Relaxed surfaces of HoNi4P2 (P42/mnm)

Miller indices refer to the conventional cell with roughly a = 7.0 Å, c = 3.6 Å. A slab's termination, or an adsorbate's site, needn't be the most stable one. Unless it was free, the lattice is the bulk crystal's, which may come from another functional.

A (211) slab (8 Ho, 32 Ni and 16 P atoms), relaxed in r2SCAN:
56
Lattice="7.8891 0 0 -3.2135 9.4836 0 0 0 23.98" pbc="T T F"
P 4.09 1.557 7.839
Ni 1.926 9.085 7.904
P 0.124 1.368 8.048
Ni 3.285 6.94 8.217
Ni 2.046 2.466 8.328
Ho 4.643 4.254 8.351
Ho -0.927 9.032 8.393
Ni -0.237 3.481 8.635
Ni 1.701 5.012 8.586
P 1.171 7.166 8.629
Ni -0.643 5.952 8.765
Ni 6.006 1.65 9.025
P 5.295 6.943 9.06
Ni 4.159 9.021 9.181
Ni 3.654 1.701 10.073
P 2.512 3.694 10.146
Ni 1.758 9.011 10.29
P 6.365 3.413 10.415
Ni 0.424 4.649 10.689
Ho 0.747 1.666 10.828
Ni 5.95 5.61 10.827
Ho 3.036 6.405 10.797
Ni 0.175 7.166 10.8
Ni -2.21 8.12 11
P -0.299 9.355 11.181
Ni 4.372 3.769 11.39
P 3.676 9.082 11.431
Ni 5.699 1.572 11.604
Ni 2.045 3.846 12.376
P 0.855 5.819 12.549
Ni 3.373 1.649 12.59
P 4.83 5.546 12.799
Ni -1.149 6.782 12.98
Ho -0.892 3.752 13.152
Ni 4.356 7.736 13.18
Ho 1.495 8.496 13.183
Ni -1.419 9.291 13.153
Ni 7.32 0.769 13.291
P 1.379 2.005 13.565
Ni 2.773 5.89 13.69
P 5.232 1.724 13.834
Ni 4.091 3.717 13.907
Ni 0.372 5.881 14.799
P -0.764 7.959 14.92
Ni 1.738 3.768 14.955
Ni -2.715 8.949 15.215
Ni 0.093 1.937 15.345
Ni 6.043 0.406 15.394
P 3.359 7.735 15.351
Ho 3.102 1.164 15.629
Ho 5.458 5.869 15.587
Ni 5.698 2.952 15.652
Ni 1.246 7.962 15.763
P -0.269 4.05 15.932
P 3.654 3.861 16.141
Ni 2.605 5.816 16.076

A (211) slab with H added as an adsorbate (1 H, 8 Ho, 32 Ni and 16 P atoms), relaxed in r2SCAN with the first 32 atoms held:
57
Lattice="7.8891 0 0 -3.2135 9.4836 0 0 0 23.98" pbc="T T F"
P 4.09 1.557 6.589
Ni 1.926 9.085 6.654
P 0.124 1.368 6.798
Ni 3.285 6.94 6.967
Ni 2.046 2.466 7.078
Ho 4.643 4.254 7.101
Ho -0.927 9.032 7.143
Ni 1.701 5.012 7.336
Ni -0.237 3.481 7.385
P 1.171 7.166 7.379
Ni -0.643 5.952 7.515
Ni 6.006 1.65 7.775
P 5.295 6.943 7.81
Ni 4.159 9.021 7.931
Ni 3.654 1.701 8.823
P 2.512 3.694 8.896
Ni 1.758 9.011 9.04
P 6.365 3.413 9.165
Ni 0.424 4.649 9.439
Ho 3.036 6.405 9.547
Ni 0.175 7.166 9.55
Ho 0.747 1.666 9.578
Ni 5.95 5.61 9.577
Ni -2.21 8.12 9.75
P -0.299 9.355 9.931
Ni 4.372 3.769 10.14
P 3.676 9.082 10.181
Ni 5.699 1.572 10.354
Ni 2.045 3.846 11.126
Ni 3.373 1.649 11.34
P 0.855 5.819 11.299
P 4.83 5.546 11.549
Ni -1.149 6.771 11.714
Ho -0.89 3.743 11.9
Ho 1.498 8.496 11.933
Ni -1.426 9.291 11.905
Ni 7.319 0.776 12.046
Ni 4.376 7.752 11.978
P 1.37 2.007 12.313
Ni 2.777 5.892 12.436
P 5.23 1.714 12.592
Ni 4.089 3.713 12.649
Ni 0.362 5.861 13.541
P -0.765 7.935 13.637
Ni 1.74 3.76 13.696
Ni 6.032 0.391 14.145
P 3.35 7.714 14.088
Ni -2.706 8.932 14.06
Ni 0.126 1.919 14.188
Ho 5.455 5.86 14.336
Ho 3.065 1.135 14.388
Ni 5.694 2.95 14.389
Ni 1.238 7.941 14.502
P -0.274 4.039 14.674
Ni 2.597 5.798 14.818
P 3.652 3.844 14.885
H 0.828 0.682 15.064

A (211) slab with H added as an adsorbate (1 H, 8 Ho, 32 Ni and 16 P atoms), relaxed in r2SCAN with the first 32 atoms held:
57
Lattice="7.8891 0 0 -3.2135 9.4836 0 0 0 23.98" pbc="T T F"
P 4.09 1.557 6.589
Ni 1.926 9.085 6.654
P 0.124 1.368 6.798
Ni 3.285 6.94 6.967
Ni 2.046 2.466 7.078
Ho 4.643 4.254 7.101
Ho -0.927 9.032 7.143
Ni 1.701 5.012 7.336
Ni -0.237 3.481 7.385
P 1.171 7.166 7.379
Ni -0.643 5.952 7.515
Ni 6.006 1.65 7.775
P 5.295 6.943 7.81
Ni 4.159 9.021 7.931
Ni 3.654 1.701 8.823
P 2.512 3.694 8.896
Ni 1.758 9.011 9.04
P 6.365 3.413 9.165
Ni 0.424 4.649 9.439
Ho 3.036 6.405 9.547
Ni 0.175 7.166 9.55
Ho 0.747 1.666 9.578
Ni 5.95 5.61 9.577
Ni -2.21 8.12 9.75
P -0.299 9.355 9.931
Ni 4.372 3.769 10.14
P 3.676 9.082 10.181
Ni 5.699 1.572 10.354
Ni 2.045 3.846 11.126
Ni 3.373 1.649 11.34
P 0.855 5.819 11.299
P 4.83 5.546 11.549
Ni -1.15 6.776 11.721
Ho -0.892 3.749 11.899
Ni 4.368 7.744 11.944
Ho 1.493 8.501 11.931
Ni -1.426 9.291 11.909
Ni 7.326 0.774 12.034
P 1.38 2.004 12.317
Ni 2.776 5.892 12.44
P 5.244 1.706 12.602
Ni 4.087 3.711 12.651
Ni 0.365 5.88 13.54
Ni 1.737 3.759 13.701
P -0.77 7.955 13.658
P 3.331 7.68 14.047
Ni -2.725 8.922 14.029
Ni 0.117 1.949 14.15
Ni 6.079 0.389 14.185
Ho 5.456 5.865 14.334
Ho 3.112 1.149 14.38
Ni 5.696 2.969 14.395
Ni 1.242 7.955 14.504
P -0.269 4.065 14.677
Ni 2.587 5.787 14.829
P 3.652 3.847 14.89
H 7.676 0.581 15.008

A (211) slab with H added as an adsorbate (1 H, 8 Ho, 32 Ni and 16 P atoms), relaxed in r2SCAN with the first 32 atoms held:
57
Lattice="7.8891 0 0 -3.2135 9.4836 0 0 0 23.98" pbc="T T F"
P 4.09 1.557 6.589
Ni 1.926 9.085 6.654
P 0.124 1.368 6.798
Ni 3.285 6.94 6.967
Ni 2.046 2.466 7.078
Ho 4.643 4.254 7.101
Ho -0.927 9.032 7.143
Ni 1.701 5.012 7.336
Ni -0.237 3.481 7.385
P 1.171 7.166 7.379
Ni -0.643 5.952 7.515
Ni 6.006 1.65 7.775
P 5.295 6.943 7.81
Ni 4.159 9.021 7.931
Ni 3.654 1.701 8.823
P 2.512 3.694 8.896
Ni 1.758 9.011 9.04
P 6.365 3.413 9.165
Ni 0.424 4.649 9.439
Ho 3.036 6.405 9.547
Ni 0.175 7.166 9.55
Ho 0.747 1.666 9.578
Ni 5.95 5.61 9.577
Ni -2.21 8.12 9.75
P -0.299 9.355 9.931
Ni 4.372 3.769 10.14
P 3.676 9.082 10.181
Ni 5.699 1.572 10.354
Ni 2.045 3.846 11.126
Ni 3.373 1.649 11.34
P 0.855 5.819 11.299
P 4.83 5.546 11.549
Ni -1.149 6.791 11.724
Ho -0.893 3.755 11.906
Ni 4.353 7.735 11.928
Ho 1.494 8.5 11.932
Ni -1.423 9.301 11.898
Ni 7.292 0.765 12.071
P 1.377 2.005 12.326
Ni 2.775 5.881 12.433
P 5.244 1.734 12.552
Ni 4.11 3.712 12.673
Ni 0.365 5.901 13.545
Ni 1.727 3.785 13.701
P -0.764 7.978 13.669
Ni -2.708 8.979 13.949
Ni 0.095 1.963 14.095
P 3.367 7.777 14.085
Ni 6.024 0.451 14.232
Ho 5.451 5.89 14.332
Ho 3.148 1.205 14.39
Ni 5.657 2.912 14.5
Ni 1.244 7.977 14.503
P -0.299 4.08 14.659
Ni 2.591 5.873 14.817
P 3.615 3.923 14.886
H 5.392 1.49 15.322

A (211) slab with H added as an adsorbate (1 H, 8 Ho, 32 Ni and 16 P atoms), relaxed in r2SCAN with the first 32 atoms held:
57
Lattice="7.8891 0 0 -3.2135 9.4836 0 0 0 23.98" pbc="T T F"
P 4.09 1.557 6.589
Ni 1.926 9.085 6.654
P 0.124 1.368 6.798
Ni 3.285 6.94 6.967
Ni 2.046 2.466 7.078
Ho 4.643 4.254 7.101
Ho -0.927 9.032 7.143
Ni 1.701 5.012 7.336
Ni -0.237 3.481 7.385
P 1.171 7.166 7.379
Ni -0.643 5.952 7.515
Ni 6.006 1.65 7.775
P 5.295 6.943 7.81
Ni 4.159 9.021 7.931
Ni 3.654 1.701 8.823
P 2.512 3.694 8.896
Ni 1.758 9.011 9.04
P 6.365 3.413 9.165
Ni 0.424 4.649 9.439
Ho 3.036 6.405 9.547
Ni 0.175 7.166 9.55
Ho 0.747 1.666 9.578
Ni 5.95 5.61 9.577
Ni -2.21 8.12 9.75
P -0.299 9.355 9.931
Ni 4.372 3.769 10.14
P 3.676 9.082 10.181
Ni 5.699 1.572 10.354
Ni 2.045 3.846 11.126
Ni 3.373 1.649 11.34
P 0.855 5.819 11.299
P 4.83 5.546 11.549
Ni -1.149 6.783 11.733
Ho -0.882 3.751 11.929
Ni 4.356 7.739 11.933
Ho 1.498 8.498 11.939
Ni -1.416 9.292 11.903
Ni 7.324 0.77 12.038
P 1.379 2.008 12.313
Ni 2.776 5.891 12.435
P 5.237 1.735 12.583
Ni 4.083 3.72 12.658
Ni 0.365 5.894 13.546
Ni 1.738 3.785 13.683
P -0.756 7.966 13.674
Ni -2.71 8.958 13.962
Ni 6.046 0.42 14.146
Ni 0.08 1.953 14.087
P 3.355 7.757 14.116
Ho 5.426 5.896 14.286
Ho 3.111 1.185 14.368
Ni 5.708 2.983 14.399
Ni 1.244 7.977 14.531
P -0.21 4.059 14.795
Ni 2.597 5.828 14.815
P 3.66 3.875 14.904
H 0.064 4.216 16.183

A (211) slab with CH3 added as an adsorbate (1 C, 3 H, 8 Ho, 32 Ni and 16 P atoms), relaxed in r2SCAN with the first 32 atoms held:
60
Lattice="7.8891 0 0 -3.2135 9.4836 0 0 0 23.98" pbc="T T F"
P 4.09 1.557 6.589
Ni 1.926 9.085 6.654
P 0.124 1.368 6.798
Ni 3.285 6.94 6.967
Ni 2.046 2.466 7.078
Ho 4.643 4.254 7.101
Ho -0.927 9.032 7.143
Ni 1.701 5.012 7.336
Ni -0.237 3.481 7.385
P 1.171 7.166 7.379
Ni -0.643 5.952 7.515
Ni 6.006 1.65 7.775
P 5.295 6.943 7.81
Ni 4.159 9.021 7.931
Ni 3.654 1.701 8.823
P 2.512 3.694 8.896
Ni 1.758 9.011 9.04
P 6.365 3.413 9.165
Ni 0.424 4.649 9.439
Ho 3.036 6.405 9.547
Ni 0.175 7.166 9.55
Ho 0.747 1.666 9.578
Ni 5.95 5.61 9.577
Ni -2.21 8.12 9.75
P -0.299 9.355 9.931
Ni 4.372 3.769 10.14
P 3.676 9.082 10.181
Ni 5.699 1.572 10.354
Ni 2.045 3.846 11.126
Ni 3.373 1.649 11.34
P 0.855 5.819 11.299
P 4.83 5.546 11.549
Ni -1.148 6.784 11.721
Ho -0.891 3.762 11.904
Ni 4.355 7.727 11.913
Ho 1.491 8.496 11.945
Ni -1.425 9.295 11.896
Ni 7.264 0.747 12.098
P 1.358 2.001 12.307
Ni 2.779 5.886 12.432
P 5.244 1.724 12.592
Ni 4.088 3.717 12.65
Ni 0.398 5.955 13.557
Ni 1.739 3.775 13.688
P -0.753 7.968 13.664
Ni -2.721 8.935 13.948
P 3.359 7.699 14.039
Ni 0.084 1.958 14.096
Ni 6.012 0.408 14.25
Ho 5.472 5.878 14.335
Ho 3.097 1.184 14.365
Ni 5.709 3.001 14.383
Ni 1.24 8.02 14.639
P -0.251 4.088 14.673
Ni 2.589 5.816 14.82
P 3.65 3.875 14.883
C 4.874 0.029 15.994
H 5.852 0.351 16.384
H 4.163 0.755 16.442
H 1.472 8.547 16.525

A (211) slab with CH3 added as an adsorbate (1 C, 3 H, 8 Ho, 32 Ni and 16 P atoms), relaxed in r2SCAN with the first 32 atoms held:
60
Lattice="7.8891 0 0 -3.2135 9.4836 0 0 0 23.98" pbc="T T F"
P 4.09 1.557 6.589
Ni 1.926 9.085 6.654
P 0.124 1.368 6.798
Ni 3.285 6.94 6.967
Ni 2.046 2.466 7.078
Ho 4.643 4.254 7.101
Ho -0.927 9.032 7.143
Ni 1.701 5.012 7.336
Ni -0.237 3.481 7.385
P 1.171 7.166 7.379
Ni -0.643 5.952 7.515
Ni 6.006 1.65 7.775
P 5.295 6.943 7.81
Ni 4.159 9.021 7.931
Ni 3.654 1.701 8.823
P 2.512 3.694 8.896
Ni 1.758 9.011 9.04
P 6.365 3.413 9.165
Ni 0.424 4.649 9.439
Ho 3.036 6.405 9.547
Ni 0.175 7.166 9.55
Ho 0.747 1.666 9.578
Ni 5.95 5.61 9.577
Ni -2.21 8.12 9.75
P -0.299 9.355 9.931
Ni 4.372 3.769 10.14
P 3.676 9.082 10.181
Ni 5.699 1.572 10.354
Ni 2.045 3.846 11.126
Ni 3.373 1.649 11.34
P 0.855 5.819 11.299
P 4.83 5.546 11.549
Ni -1.15 6.769 11.705
Ho -0.881 3.739 11.908
Ho 1.498 8.495 11.927
Ni -1.422 9.286 11.909
Ni 4.39 7.766 12.012
Ni 7.319 0.785 12.051
P 1.365 2.001 12.324
Ni 2.782 5.894 12.426
P 5.231 1.722 12.576
Ni 4.09 3.715 12.647
Ni 0.37 5.861 13.529
P -0.76 7.922 13.625
Ni 1.742 3.764 13.702
Ni 6.02 0.391 14.122
P 3.361 7.725 14.078
Ni -2.678 8.966 14.124
Ni 0.144 1.903 14.208
Ho 5.453 5.85 14.323
Ho 3.066 1.116 14.381
Ni 5.69 2.942 14.388
Ni 1.248 7.93 14.495
P -0.28 4.051 14.664
Ni 2.613 5.8 14.807
P 3.652 3.835 14.887
C 0.861 0.586 15.833
H 0.332 1.505 16.162
H 1.859 0.668 16.323
H -2.838 9.279 16.413
